Relaxed structures from a DFT study of these cases:
- an O vacancy with added 2 H near the interface of amorphous SiO2 on amorphous InGaZnO4 (model 2)
- an O vacancy near the interface of amorphous SiO2 on amorphous InGaZnO4 (model 2)

They can include metastable forms and reference structures, such as a clean host or a free molecule. Learned potentials proposed many of the starting structures, and made any amorphous part.

A periodic cell (Ga20H2In20O149Si35Zn20), relaxed in r2SCAN:
246
Lattice="11 0 0 0 11 0 0 0 26.7144" pbc="T T T"
In 0.034 9.052 0.028
O 7.027 1.452 0.129
In 8.428 5.789 0.054
O 3.596 9.057 0.124
Zn 9.062 1.159 0.226
O 7.276 3.951 0.5
Zn 10.752 3.516 0.579
O 6.75 6.924 0.722
Zn 5.926 0.163 0.917
O 6.848 9.493 0.887
O 9.783 10.551 0.994
Ga 2.604 10.528 1.061
Zn 2.737 7.536 1.162
O 9.767 7.816 1.232
O 4.026 6.209 1.631
Zn 2.411 2.562 1.683
O 1.505 9.179 1.738
O 4.274 0.103 1.758
O 9.581 2.403 1.781
O 1.06 4.07 1.962
O 9.117 5.31 2.022
O 1.659 0.865 2.093
Zn 10.781 6.556 2.235
In 8.55 9.234 2.261
Zn 10.613 0.715 2.444
In 7.917 3.441 2.548
In 5.749 6.717 2.571
O 1.569 6.828 2.831
O 3.566 3.311 2.965
In 2.898 5.24 3.14
O 6.634 2.033 3.382
O 7.516 7.671 3.441
Ga 4.649 10.315 3.427
Ga 1.801 8.595 3.529
O 3.726 8.74 3.549
O 6.793 5.09 3.596
O 9.012 10.802 3.581
In 0.075 3.61 3.727
Ga 8.526 5.982 3.748
O 6.442 10.222 3.763
Zn 4.85 2.425 4.06
Zn 1.982 0.848 4.155
O 10.128 6.738 4.211
O 0.232 1.658 4.251
Ga 7.4 0.703 4.44
O 9.17 4.063 4.354
O 4.508 6.252 4.37
O 3.892 0.643 4.478
O 1.091 10.057 4.47
O 1.571 4.652 5.013
Zn 6.967 8.716 5.128
Zn 10.137 0.152 5.165
Ga 5.791 5.166 5.304
O 1.99 7.776 5.329
Ga 3.855 7.725 5.396
O 4.575 3.701 5.627
O 8.652 1.35 5.678
In 0.348 6.417 5.834
O 5.086 9.052 5.955
O 6.71 6.766 6.087
O 6.158 1 6.223
Ga 2.771 3.685 6.159
H 10.852 8.408 6.319
Ga 1.122 9.45 6.266
O 8.279 9.593 6.292
O 2.437 1.863 6.391
In 9.043 3.263 6.4
O 7.082 4.24 6.376
In 4.277 0.097 6.515
O 9.602 5.357 6.936
O 0.064 10.955 6.881
O 4.068 6.689 6.995
Zn 6.138 2.732 7.235
O 2.662 9.82 7.221
Zn 7.799 0.39 7.332
Ga 7.805 5.836 7.284
Ga 0.892 1.501 7.421
O 10.869 3.046 7.464
Zn 5.647 7.775 7.481
O 1.127 6.462 7.819
Ga 8.954 8.867 7.812
O 2.611 4.256 7.92
O 7.999 2.255 8.156
Ga 2.957 6.113 8.305
Zn 0.076 4.766 8.366
O 8.182 7.34 8.429
H 10.518 8.653 8.371
O 4.411 0.529 8.591
Zn 3.217 2.618 8.882
O 5.258 3.096 8.913
O 7.146 5.186 8.976
O 8.169 10.122 8.981
O 1.631 1.411 9.115
O 5.32 8.631 9.1
In 3.485 9.664 9.145
Ga 0.497 7.608 9.388
O 2.412 7.721 9.655
Ga 5.588 4.664 9.85
O 4.131 5.817 9.776
O 10.481 6.1 9.771
Ga 8.512 2.544 9.886
Ga 8.612 5.905 9.926
O 9.915 1.366 10.157
Zn 9.58 10.49 10.307
In 5.222 1.339 10.351
In 6.861 8.878 10.437
Ga 0.623 1.917 10.553
O 8.987 4.155 10.669
O 10.947 9.009 10.692
O 3.652 2.636 10.842
O 0.964 3.693 10.968
O 3.248 10.488 11.023
O 7.197 1.956 11.102
Ga 3.679 7.045 11.18
O 8.013 7.097 11.208
O 5.839 10.59 11.372
Ga 2.671 3.851 11.713
O 5.933 4.751 11.667
O 8.438 9.722 11.758
In 1.442 9.982 11.849
Zn 10.472 4.642 11.893
O 5.332 7.836 11.882
O 0.808 0.999 12.143
O 2.974 5.628 12.25
In 9.618 8.061 12.399
O 2.737 8.21 12.388
Zn 6.988 3.379 12.534
In 7.34 0.331 12.646
O 10.781 6.374 12.63
In 6.725 6.359 12.783
In 4.319 9.677 12.754
Zn 1.415 7.037 13.248
O 2.593 3.378 13.492
O 0.312 8.975 13.525
O 6.133 1.988 13.588
O 8.012 4.703 13.593
O 10.319 3.488 13.67
O 8.903 0.72 13.875
In 0.899 2.101 13.896
O 8.17 7.502 13.917
O 2.419 10.479 13.861
O 5.624 10.579 14.149
In 3.446 5.085 14.278
O 5.263 6.226 14.403
Si 9.136 4.097 14.62
Si 1.141 9.874 14.623
Si 5.567 1.082 14.808
O 0.125 0.089 15.04
O 2.14 6.53 15.117
Si 9.476 10.991 15.162
O 4.083 1.52 15.27
O 8.947 9.485 15.326
Si 8.149 8.101 15.418
O 8.32 3.027 15.52
O 4.023 8.237 15.634
O 9.806 5.086 15.746
Si 5.291 7.23 15.708
O 1.575 2.477 15.76
O 6.576 8.166 15.818
O 1.48 8.984 15.921
O 6.541 1.191 16.111
Si 2.528 7.776 16.109
Si 3.103 2.435 16.152
O 3.846 3.996 16.171
O 9.124 0.742 16.542
Si 7.956 1.851 16.552
O 8.837 7.282 16.61
O 5.105 6.208 16.953
Si 9.375 5.852 17.11
Si 4.64 4.743 17.442
O 3.148 1.979 17.688
O 2.596 7.463 17.676
O 5.9 3.878 17.881
O 8.216 5.061 17.912
O 7.957 2.408 18.065
O 10.554 6.146 18.179
O 0.736 0.79 18.405
Si 7.385 3.832 18.538
O 3.632 4.856 18.672
Si 1.998 1.785 18.795
Si 2.576 7.916 19.23
O 9.861 9.774 19.25
O 1.377 3.203 19.257
O 2.994 9.457 19.462
Si 10.847 0.052 19.558
Si 10.851 6.55 19.728
O 1.111 7.554 19.779
O 2.873 1.092 19.974
O 7.378 3.893 20.142
O 3.621 7.046 20.084
Si 3.794 5.453 20.179
O 9.922 1.138 20.35
O 9.674 7.424 20.436
O 0.137 5.163 20.535
Si 2.551 10.611 20.525
Si 9.284 8.991 20.597
O 0.954 10.502 20.621
Si 1.256 3.992 20.666
O 5.261 5.255 20.743
O 7.692 9.056 20.95
O 2.662 4.712 21.052
Si 6.505 4.471 21.377
Si 9.39 0.594 21.791
O 0.975 2.848 21.77
O 9.816 9.98 21.829
O 7.768 0.548 21.883
O 3.187 10.493 21.976
O 5.896 3.253 22.238
O 7.359 5.504 22.243
Si 7.238 10.021 22.206
O 5.647 9.883 22.288
O 10.036 1.513 22.947
Si 4.407 10.62 23.001
Si 0.464 2.258 23.174
O 8.856 7.425 23.346
O 4.889 1.113 23.366
O 9.648 5.005 23.375
Si 8.292 5.903 23.499
Si 5.332 2.637 23.597
O 7.84 9.738 23.694
O 1.4 1.215 24.005
O 3.982 3.381 24.158
O 0.49 3.483 24.211
O 0.983 6.008 24.235
Si 8.897 8.692 24.358
O 3.914 9.923 24.36
Si 10.81 4.907 24.469
O 6.489 2.82 24.728
O 3.271 7.351 24.776
O 10.329 9.223 24.808
O 7.581 5.652 24.897
Si 4.053 8.663 25.346
Si 2.095 6.383 25.35
O 5.638 8.339 25.419
Si 1.239 1.269 25.633
Si 3.494 3.534 25.69
O 8.203 8.195 25.765
O 2.783 4.969 25.887
O 10.271 4.926 26.018
O 10.819 1.828 26.176
O 2.413 2.369 26.219
O 1.583 10.808 26.225
Si 6.401 2.909 26.348
O 1.34 7.167 26.543
Si 6.785 8.266 26.527
O 4.792 3.179 26.642

A periodic cell (Ga20H2In20O149Si35Zn20, charge +2), relaxed in r2SCAN:
246
Lattice="11 0 0 0 11 0 0 0 26.7144" pbc="T T T"
In 8.402 5.796 0.043
In 10.985 9.055 0.01
O 3.547 9.042 0.142
Zn 9.027 1.198 0.204
O 7.004 1.481 0.192
Zn 10.777 3.546 0.544
O 7.254 3.974 0.531
O 6.717 6.91 0.73
Zn 5.892 0.162 0.927
O 6.797 9.485 0.868
Ga 2.568 10.519 1.041
O 9.735 10.581 0.969
Zn 2.662 7.552 1.181
O 9.745 7.854 1.279
Zn 2.423 2.579 1.645
O 3.938 6.233 1.681
O 4.228 0.072 1.764
O 9.62 2.476 1.836
O 1.444 9.19 1.757
O 1.08 4.119 1.948
O 1.646 0.878 2.087
O 9.09 5.365 2.081
In 8.485 9.256 2.224
Zn 10.624 0.731 2.35
Zn 10.711 6.599 2.313
In 7.901 3.48 2.554
In 5.71 6.668 2.554
O 3.477 3.29 3.05
O 1.471 6.853 2.979
In 2.825 5.241 3.164
O 6.633 2.058 3.371
O 7.442 7.675 3.426
Ga 4.56 10.298 3.435
O 8.975 10.805 3.546
In 0.003 3.606 3.63
O 6.753 5.103 3.634
Ga 1.633 8.635 3.551
O 3.523 8.786 3.703
O 6.366 10.239 3.696
Ga 8.485 6.033 3.803
Zn 2.007 0.928 4.114
Zn 4.859 2.439 4.054
O 0.261 1.697 4.237
Ga 7.403 0.687 4.366
O 9.171 4.123 4.401
O 4.427 6.289 4.415
O 10.026 6.83 4.419
O 3.88 0.659 4.483
O 0.986 10.089 4.533
Zn 10.195 0.227 5.048
Zn 6.789 8.703 5.022
O 1.523 4.659 5.058
Ga 5.752 5.196 5.321
Ga 3.708 7.75 5.436
O 8.681 1.362 5.602
O 4.586 3.714 5.638
O 1.735 7.839 5.593
O 4.993 9.064 5.94
In 0.277 6.245 5.977
Ga 2.778 3.695 6.139
O 6.654 6.766 6.143
O 6.162 1.059 6.185
O 7.998 9.599 6.21
Ga 1.231 9.568 6.322
O 2.469 1.866 6.359
In 9.045 3.273 6.387
O 7.085 4.268 6.39
In 4.309 0.148 6.517
O 0.091 10.99 6.875
O 3.959 6.766 7.044
H 10.595 8.424 7.026
O 9.588 5.353 7.113
Zn 7.812 0.44 7.175
Zn 6.14 2.761 7.234
Ga 7.753 5.826 7.325
O 2.717 9.921 7.296
Ga 0.964 1.553 7.412
O 10.886 3.034 7.417
Ga 9.036 8.751 7.404
Zn 5.59 7.827 7.458
O 2.672 4.233 7.909
H 9.974 10.738 7.901
O 8.035 2.272 8.113
O 1.007 6.332 8.159
Ga 2.972 6.048 8.381
O 8.253 7.454 8.404
O 9.156 10.381 8.398
O 4.464 0.616 8.602
Zn 0 4.583 8.609
Zn 3.326 2.605 8.869
O 5.357 3.12 8.95
O 1.688 1.465 9.098
O 7.191 5.287 9.056
O 5.48 8.779 9.05
In 3.589 9.741 9.2
Ga 0.763 7.74 9.512
O 2.639 7.736 9.65
Ga 8.618 2.672 9.798
O 4.179 5.777 9.826
Ga 8.713 6.154 9.848
Ga 5.658 4.666 9.912
O 0.53 9.533 10.025
O 9.508 4.374 10.122
O 9.973 1.494 10.206
Zn 9.845 10.55 10.241
O 10.321 7.043 10.333
In 5.304 1.372 10.403
Ga 0.704 2.008 10.533
In 6.8 8.753 10.6
O 3.701 2.634 10.835
O 1.06 3.819 10.857
O 7.343 2.124 11.073
O 3.485 10.53 11.107
Ga 3.706 7.037 11.216
O 7.872 7.014 11.257
O 6.049 10.626 11.325
O 8.627 9.657 11.469
Ga 2.756 3.88 11.695
O 5.916 4.707 11.741
In 1.57 10.104 11.765
Zn 10.59 4.643 11.942
O 5.309 7.848 11.946
O 0.921 1.086 12.1
O 3.003 5.642 12.289
In 9.631 7.901 12.332
O 2.696 8.218 12.358
In 7.542 0.364 12.505
Zn 6.951 3.355 12.652
In 6.707 6.301 12.875
O 10.782 6.267 12.899
In 4.313 9.632 12.889
Zn 1.476 6.971 13.249
O 0.257 9.091 13.262
O 2.614 3.356 13.447
O 6.168 1.851 13.506
O 8.107 4.7 13.521
O 10.356 3.439 13.621
O 9.001 0.676 13.807
O 2.417 10.467 13.832
In 0.956 2.067 13.916
O 8.135 7.568 13.865
O 5.655 10.484 14.183
In 3.461 5.004 14.332
O 5.268 6.175 14.44
Si 1.096 9.824 14.491
Si 9.197 4.08 14.595
Si 5.613 0.999 14.786
O 0.154 0.05 15.013
O 2.164 6.434 15.127
Si 9.508 10.975 15.146
O 4.139 1.483 15.25
O 8.936 9.492 15.335
O 8.306 3.016 15.431
Si 8.139 8.104 15.399
O 3.995 8.213 15.573
Si 5.271 7.214 15.728
O 1.38 8.834 15.718
O 1.641 2.455 15.755
O 9.857 5.024 15.75
O 6.569 8.134 15.819
O 6.596 1.162 16.069
Si 2.501 7.73 16.069
Si 3.162 2.369 16.176
O 3.896 3.933 16.185
O 9.182 0.787 16.488
Si 7.987 1.866 16.518
O 8.857 7.234 16.524
O 5.047 6.209 16.971
Si 9.407 5.833 17.092
Si 4.644 4.723 17.462
O 2.556 7.542 17.648
O 3.168 1.906 17.703
O 5.926 3.893 17.885
O 8.242 5.063 17.901
O 7.987 2.427 18.022
O 10.57 6.173 18.157
O 0.737 0.769 18.419
Si 7.412 3.838 18.539
O 3.608 4.81 18.665
Si 2.003 1.757 18.813
Si 2.572 7.922 19.228
O 1.385 3.184 19.252
O 9.845 9.771 19.258
O 2.992 9.455 19.498
Si 10.838 0.041 19.574
Si 10.846 6.55 19.722
O 1.12 7.534 19.79
O 2.862 1.083 20.011
O 3.641 7.027 20.023
O 7.393 3.883 20.142
Si 3.776 5.435 20.164
O 9.91 1.13 20.36
O 9.667 7.42 20.431
O 0.106 5.145 20.504
Si 9.265 8.983 20.602
O 0.936 10.489 20.643
Si 2.534 10.601 20.561
Si 1.237 3.988 20.652
O 5.242 5.205 20.72
O 2.631 4.729 21.045
O 7.671 9.044 20.957
Si 6.497 4.454 21.368
Si 9.37 0.584 21.798
O 0.952 2.861 21.776
O 9.79 9.969 21.842
O 7.748 0.538 21.896
O 3.152 10.491 22.021
O 7.321 5.511 22.235
Si 7.211 10.012 22.207
O 5.909 3.242 22.255
O 5.618 9.885 22.296
O 10.015 1.506 22.956
Si 4.389 10.625 23.022
Si 0.435 2.264 23.17
O 4.874 1.115 23.395
O 9.6 4.983 23.377
O 8.832 7.408 23.357
Si 8.25 5.892 23.494
Si 5.327 2.637 23.609
O 7.795 9.719 23.706
O 1.377 1.227 24.013
O 3.979 3.394 24.171
O 0.454 3.479 24.229
O 0.93 6.016 24.249
Si 8.859 8.68 24.355
O 3.906 9.941 24.398
Si 10.766 4.904 24.462
O 6.47 2.817 24.764
O 3.201 7.366 24.788
O 10.287 9.223 24.81
O 7.54 5.64 24.898
Si 2.041 6.385 25.362
O 5.584 8.294 25.429
Si 4.009 8.659 25.353
Si 1.216 1.278 25.631
Si 3.476 3.55 25.691
O 8.176 8.172 25.778
O 2.744 4.975 25.898
O 10.232 4.937 26.023
O 10.805 1.841 26.211
O 2.399 2.374 26.233
O 1.537 10.811 26.23
Si 6.372 2.929 26.376
Si 6.744 8.246 26.516
O 1.285 7.154 26.575
O 4.763 3.209 26.675

A periodic cell (Ga20H2In20O149Si35Zn20), relaxed in r2SCAN:
246
Lattice="11 0 0 0 11 0 0 0 26.7144" pbc="T T T"
In 10.987 9.024 0
In 8.427 5.809 0.075
O 3.513 9.025 0.134
Zn 9.023 1.159 0.203
O 6.993 1.462 0.159
O 7.248 3.968 0.517
Zn 10.758 3.511 0.551
O 6.714 6.916 0.699
O 6.796 9.494 0.865
O 9.748 10.533 0.935
Zn 5.918 0.19 1.026
Ga 2.548 10.497 1.069
Zn 2.639 7.541 1.213
O 9.72 7.778 1.211
Zn 2.405 2.529 1.679
O 3.947 6.228 1.653
O 4.218 0.036 1.776
O 9.578 2.42 1.77
O 1.413 9.172 1.784
O 1.069 4.052 1.936
O 1.636 0.837 2.116
O 9.092 5.317 2.067
In 8.488 9.209 2.21
Zn 10.7 6.564 2.315
Zn 10.595 0.712 2.354
In 7.895 3.431 2.549
In 5.717 6.646 2.54
O 1.48 6.826 2.927
O 3.558 3.295 2.952
In 2.843 5.215 3.139
O 6.616 1.986 3.332
O 7.459 7.633 3.396
Ga 4.54 10.26 3.451
O 8.923 10.823 3.456
O 6.748 5.066 3.613
Ga 1.59 8.593 3.596
In 0.035 3.573 3.673
O 3.481 8.77 3.714
O 6.343 10.188 3.707
Ga 8.488 5.987 3.796
Zn 4.848 2.398 4.02
Zn 1.957 0.872 4.205
O 0.196 1.623 4.21
Ga 7.371 0.644 4.393
O 9.154 4.08 4.369
O 4.432 6.258 4.402
O 10.048 6.789 4.37
O 3.862 0.633 4.488
O 0.881 10.021 4.629
Zn 10.112 0.11 5.007
O 1.569 4.605 5.004
Zn 6.821 8.65 5.032
Ga 5.755 5.164 5.305
Ga 3.712 7.712 5.428
O 1.752 7.76 5.538
O 8.682 1.327 5.601
O 4.608 3.652 5.614
In 0.293 6.162 5.939
O 5.003 9.029 5.941
O 8.239 9.539 5.98
Ga 2.807 3.659 6.116
O 6.646 6.758 6.132
O 6.196 0.982 6.202
O 2.403 1.837 6.282
In 9.038 3.256 6.368
O 7.072 4.255 6.386
Ga 1.142 9.415 6.4
In 4.313 0.088 6.513
O 0.053 0.061 6.943
O 3.953 6.732 7.043
O 9.578 5.339 7.081
H 10.728 8.558 7.097
Zn 7.852 0.456 7.231
Zn 6.135 2.732 7.23
Ga 7.753 5.819 7.314
O 2.65 9.896 7.281
Ga 0.984 1.633 7.444
O 10.88 3.072 7.417
Ga 9.01 8.807 7.421
Zn 5.565 7.787 7.48
H 10.309 10.868 7.606
O 2.701 4.19 7.884
O 8.043 2.32 8.109
O 1.016 6.32 8.171
Ga 2.963 6.008 8.381
O 8.31 7.432 8.362
O 9.004 10.371 8.393
O 4.419 0.632 8.58
Zn 10.944 4.628 8.6
Zn 3.357 2.605 8.889
O 5.384 3.101 8.965
O 5.478 8.811 9.034
O 1.691 1.491 9.121
O 7.173 5.329 9.061
In 3.554 9.742 9.187
Ga 0.779 7.74 9.518
O 2.657 7.737 9.657
Ga 8.621 2.7 9.796
O 4.161 5.748 9.835
Ga 8.713 6.18 9.85
Ga 5.66 4.659 9.919
O 0.559 9.549 10.002
O 9.501 4.402 10.137
Zn 9.848 10.547 10.111
O 9.968 1.508 10.208
In 5.278 1.338 10.417
O 10.333 7.059 10.353
Ga 0.69 2.036 10.551
In 6.826 8.799 10.572
O 3.716 2.665 10.857
O 1.057 3.837 10.9
O 7.357 2.147 11.082
O 3.491 10.588 11.088
Ga 3.718 7.063 11.202
O 7.889 7.049 11.264
O 6.059 10.628 11.404
O 8.676 9.699 11.467
Ga 2.762 3.915 11.7
O 5.91 4.728 11.759
In 1.574 10.133 11.763
Zn 10.591 4.693 11.942
O 5.323 7.857 11.931
O 0.915 1.109 12.117
O 2.999 5.684 12.295
In 9.646 7.939 12.329
In 7.658 0.421 12.434
O 2.716 8.266 12.354
Zn 6.918 3.363 12.662
In 4.363 9.685 12.841
In 6.711 6.336 12.866
O 10.783 6.299 12.933
Zn 1.48 7.026 13.228
O 0.285 9.109 13.303
O 6.229 1.815 13.527
O 2.63 3.398 13.465
O 10.348 3.458 13.636
O 8.078 4.709 13.564
O 2.435 10.517 13.84
O 9.014 0.697 13.862
In 0.97 2.106 13.915
O 8.149 7.589 13.887
In 3.479 5.062 14.315
O 5.595 10.461 14.279
O 5.288 6.221 14.47
Si 1.13 9.863 14.509
Si 9.187 4.087 14.606
Si 5.634 0.988 14.8
O 0.178 0.073 15.055
O 2.174 6.478 15.133
O 4.175 1.552 15.248
Si 9.535 10.986 15.181
Si 8.161 8.12 15.416
O 8.976 9.498 15.383
O 8.318 3.024 15.471
O 4.019 8.237 15.652
O 1.653 2.483 15.765
O 9.861 5.025 15.768
Si 5.298 7.247 15.761
O 1.421 8.891 15.758
O 6.598 8.162 15.867
O 6.604 1.159 16.103
Si 2.514 7.757 16.086
Si 3.181 2.414 16.161
O 3.9 3.984 16.194
O 9.195 0.788 16.531
Si 7.995 1.861 16.537
O 8.867 7.24 16.55
O 5.092 6.234 17.01
Si 9.415 5.836 17.101
Si 4.66 4.748 17.467
O 3.191 1.937 17.691
O 2.536 7.522 17.668
O 5.933 3.902 17.899
O 8.259 5.068 17.932
O 7.989 2.427 18.047
O 10.587 6.17 18.165
O 0.755 0.778 18.4
Si 7.418 3.841 18.549
O 3.625 4.825 18.676
Si 2.02 1.771 18.788
O 1.394 3.191 19.244
Si 2.57 7.919 19.236
O 9.866 9.769 19.236
Si 10.85 0.05 19.548
O 2.991 9.455 19.491
Si 10.852 6.546 19.727
O 1.123 7.534 19.821
O 2.878 1.089 19.985
O 3.64 7.036 20.045
O 7.39 3.885 20.155
Si 3.783 5.442 20.174
O 9.912 1.135 20.327
O 9.666 7.422 20.422
O 0.111 5.14 20.511
Si 2.543 10.614 20.544
Si 9.272 8.988 20.579
O 0.945 10.51 20.628
Si 1.245 3.982 20.651
O 5.245 5.219 20.743
O 7.676 9.056 20.926
O 2.635 4.727 21.047
Si 6.492 4.446 21.383
Si 9.371 0.592 21.766
O 0.965 2.839 21.758
O 9.797 9.98 21.811
O 7.747 0.546 21.85
O 3.166 10.505 22
O 5.889 3.223 22.242
Si 7.216 10.021 22.181
O 7.317 5.489 22.262
O 5.624 9.88 22.282
O 10.013 1.511 22.924
Si 4.393 10.613 23.02
Si 0.442 2.25 23.159
O 8.805 7.421 23.33
O 4.89 1.096 23.402
O 9.617 5.002 23.367
Si 8.26 5.896 23.506
Si 5.324 2.626 23.612
O 7.82 9.747 23.669
O 1.372 1.203 23.995
O 3.969 3.373 24.159
O 0.461 3.475 24.197
O 0.946 6.002 24.239
Si 8.859 8.689 24.338
O 3.88 9.915 24.372
Si 10.777 4.897 24.461
O 6.476 2.827 24.746
O 3.215 7.344 24.777
O 10.303 9.193 24.779
O 7.574 5.653 24.917
Si 2.053 6.369 25.36
O 5.576 8.319 25.419
Si 3.995 8.65 25.357
Si 1.214 1.252 25.622
Si 3.469 3.523 25.688
O 8.156 8.216 25.749
O 2.746 4.953 25.885
O 10.242 4.913 26.011
O 10.796 1.819 26.166
O 2.396 2.345 26.208
O 1.54 10.792 26.227
Si 6.376 2.919 26.367
Si 6.737 8.264 26.51
O 1.293 7.146 26.558
O 4.764 3.186 26.65

A periodic cell (Ga20H2In20O149Si35Zn20), relaxed in r2SCAN:
246
Lattice="11 0 0 0 11 0 0 0 26.7144" pbc="T T T"
O 7.054 1.421 0.106
In 8.446 5.782 0.086
O 3.574 9.022 0.081
Zn 9.075 1.12 0.246
O 7.289 3.92 0.498
Zn 10.78 3.473 0.578
O 6.725 6.886 0.729
Zn 5.948 0.157 0.921
O 6.823 9.454 0.885
Ga 2.607 10.461 1.042
O 9.784 10.487 0.992
Zn 2.738 7.541 1.13
O 9.731 7.745 1.173
Zn 2.443 2.459 1.647
O 3.959 6.225 1.638
O 1.525 9.062 1.743
O 4.293 10.99 1.746
O 9.61 2.381 1.822
O 1.085 3.968 1.963
O 1.685 0.774 2.084
O 9.11 5.278 2.063
Zn 10.73 6.589 2.298
In 8.513 9.162 2.263
Zn 10.607 0.622 2.45
In 7.926 3.429 2.542
O 3.799 3.275 2.64
In 5.702 6.669 2.584
In 2.887 5.089 3.029
O 1.45 6.725 3.175
O 6.711 1.953 3.339
O 7.421 7.629 3.426
Ga 4.666 10.23 3.427
O 6.773 5.042 3.594
Ga 1.784 8.568 3.551
O 3.687 8.676 3.599
O 9.003 10.733 3.551
In 0.029 3.452 3.72
Ga 8.489 5.979 3.775
O 6.452 10.167 3.772
Zn 4.887 2.346 3.883
Zn 2.007 0.817 4.153
O 0.202 1.501 4.203
O 9.968 6.961 4.198
O 3.936 0.595 4.432
Ga 7.436 0.637 4.435
O 9.197 4.123 4.447
O 4.45 6.187 4.402
O 1.066 10.024 4.471
O 1.786 4.302 4.713
Zn 6.987 8.646 5.152
Zn 10.1 10.987 5.179
Ga 5.766 5.07 5.277
In 0.526 6.256 5.437
Ga 3.851 7.68 5.43
O 4.627 3.543 5.469
O 1.939 7.921 5.537
O 8.682 1.276 5.689
O 5.109 8.994 5.939
Ga 2.853 3.48 6.004
O 6.643 6.679 6.134
O 8.458 9.474 6.141
O 6.236 0.936 6.272
O 2.476 1.667 6.289
Ga 1.376 9.594 6.28
O 6.991 4.171 6.422
In 4.355 0.124 6.511
In 8.958 3.213 6.467
O 0.119 10.823 6.892
O 10.979 2.981 6.986
O 3.954 6.718 7.083
Ga 0.918 1.459 7.345
O 2.824 9.908 7.288
Zn 7.878 0.352 7.353
Zn 6.149 2.643 7.355
Ga 7.588 5.729 7.443
Zn 0.179 4.869 7.513
Zn 5.6 7.758 7.515
O 2.793 4.1 7.731
Ga 9.096 8.769 7.693
O 9.256 5.001 7.755
H 10.733 8.367 7.877
O 8.008 2.234 8.204
Ga 3.027 5.852 8.362
O 8.141 7.391 8.414
O 4.421 0.668 8.62
O 8.4 10.113 8.822
Zn 3.308 2.535 8.864
O 1.173 5.865 8.95
O 5.332 3.089 9.032
O 1.578 1.567 9.059
O 5.438 8.779 9.054
O 6.952 5.367 9.167
In 3.598 9.773 9.233
Ga 0.688 7.893 9.593
O 2.571 7.907 9.638
H 1.075 5.263 9.737
Ga 8.677 6.066 9.846
Ga 8.514 2.754 9.899
O 4.043 5.731 9.895
Ga 5.537 4.625 10.039
Zn 9.767 10.65 10.13
O 9.916 1.579 10.167
O 0.454 9.669 10.171
O 10.237 7.129 10.333
In 7.039 8.906 10.328
In 5.199 1.355 10.507
Ga 0.62 2.145 10.509
O 9.108 4.379 10.613
O 3.623 2.724 10.849
O 0.981 3.927 10.951
O 7.243 2.104 11.14
O 3.483 10.7 11.108
Ga 3.636 7.124 11.187
O 7.85 7.11 11.223
O 6.045 10.581 11.341
O 8.684 9.758 11.585
Ga 2.687 3.967 11.736
In 1.563 10.255 11.825
O 5.786 4.72 11.87
O 5.259 7.858 11.876
Zn 10.43 4.698 12.042
O 0.884 1.232 12.091
O 2.91 5.754 12.304
In 9.598 7.962 12.323
O 2.68 8.352 12.34
In 7.541 0.374 12.513
Zn 6.933 3.394 12.692
In 6.659 6.406 12.8
In 4.408 9.663 12.761
O 10.751 6.347 12.935
Zn 1.424 7.121 13.244
O 0.278 9.114 13.356
O 6.152 1.86 13.538
O 2.619 3.454 13.502
O 8.029 4.742 13.623
O 10.294 3.457 13.696
O 8.912 0.735 13.908
In 0.947 2.148 13.928
O 8.103 7.599 13.889
O 2.384 10.601 13.85
O 5.596 10.492 14.217
In 3.467 5.145 14.301
O 5.263 6.296 14.457
Si 1.1 9.916 14.538
Si 9.13 4.096 14.652
Si 5.583 1.008 14.8
O 0.122 0.125 15.049
O 2.162 6.565 15.124
Si 9.485 0.004 15.193
O 4.123 1.547 15.256
Si 8.146 8.126 15.416
O 8.973 9.498 15.379
O 8.258 3.038 15.519
O 4.017 8.301 15.685
O 1.619 2.513 15.782
O 9.842 5.022 15.797
Si 5.286 7.295 15.766
O 1.432 8.985 15.81
O 6.591 8.2 15.891
O 6.55 1.153 16.108
Si 2.509 7.824 16.1
Si 3.154 2.454 16.153
O 3.883 4.02 16.175
O 9.138 0.779 16.561
Si 7.939 1.854 16.558
O 8.853 7.246 16.554
O 5.074 6.262 17
Si 9.4 5.848 17.117
Si 4.643 4.777 17.454
O 3.183 1.99 17.689
O 2.523 7.536 17.675
O 5.914 3.93 17.891
O 8.249 5.075 17.949
O 7.933 2.417 18.07
O 10.578 6.178 18.177
O 0.754 0.797 18.394
Si 7.394 3.851 18.547
O 3.62 4.849 18.676
Si 2.016 1.796 18.78
Si 2.566 7.929 19.241
O 9.885 9.771 19.228
O 1.38 3.205 19.253
Si 10.852 0.065 19.54
O 2.985 9.467 19.489
Si 10.855 6.548 19.736
O 1.125 7.536 19.835
O 2.883 1.107 19.967
O 3.641 7.051 20.052
O 7.378 3.898 20.153
Si 3.781 5.457 20.177
O 9.901 1.137 20.321
O 9.671 7.423 20.43
O 0.108 5.146 20.53
Si 2.545 10.636 20.53
Si 9.286 8.991 20.567
O 0.947 10.542 20.629
Si 1.244 3.99 20.663
O 5.237 5.233 20.764
O 7.689 9.054 20.902
O 2.635 4.738 21.051
Si 6.482 4.44 21.384
Si 9.371 0.588 21.761
O 0.974 2.843 21.771
O 9.802 9.977 21.806
O 7.749 0.535 21.86
O 3.177 10.537 21.983
O 5.881 3.19 22.208
O 5.634 9.857 22.238
Si 7.226 10.002 22.165
O 7.314 5.455 22.291
O 10.015 1.503 22.921
Si 4.415 10.591 22.989
Si 0.45 2.227 23.16
O 8.827 7.385 23.341
O 4.935 1.053 23.422
O 9.624 4.963 23.392
Si 8.27 5.864 23.522
Si 5.353 2.594 23.59
O 7.816 9.705 23.656
O 1.367 1.161 23.988
O 3.99 3.332 24.132
O 0.472 3.433 24.221
O 0.963 5.956 24.252
Si 8.863 8.663 24.336
O 3.903 9.847 24.315
Si 10.788 4.855 24.481
O 6.525 2.814 24.702
O 3.249 7.282 24.782
O 10.304 9.185 24.778
O 7.585 5.636 24.937
Si 4.04 8.602 25.312
Si 2.084 6.306 25.363
O 5.619 8.276 25.41
Si 1.228 1.206 25.616
Si 3.504 3.462 25.666
O 8.175 8.192 25.754
O 2.779 4.891 25.886
O 10.261 4.874 26.034
O 10.823 1.777 26.191
O 2.43 2.283 26.183
O 1.551 10.738 26.219
Si 6.428 2.883 26.324
Si 6.761 8.225 26.525
O 4.815 3.118 26.595
O 1.331 7.084 26.572
In 0.003 9 26.704
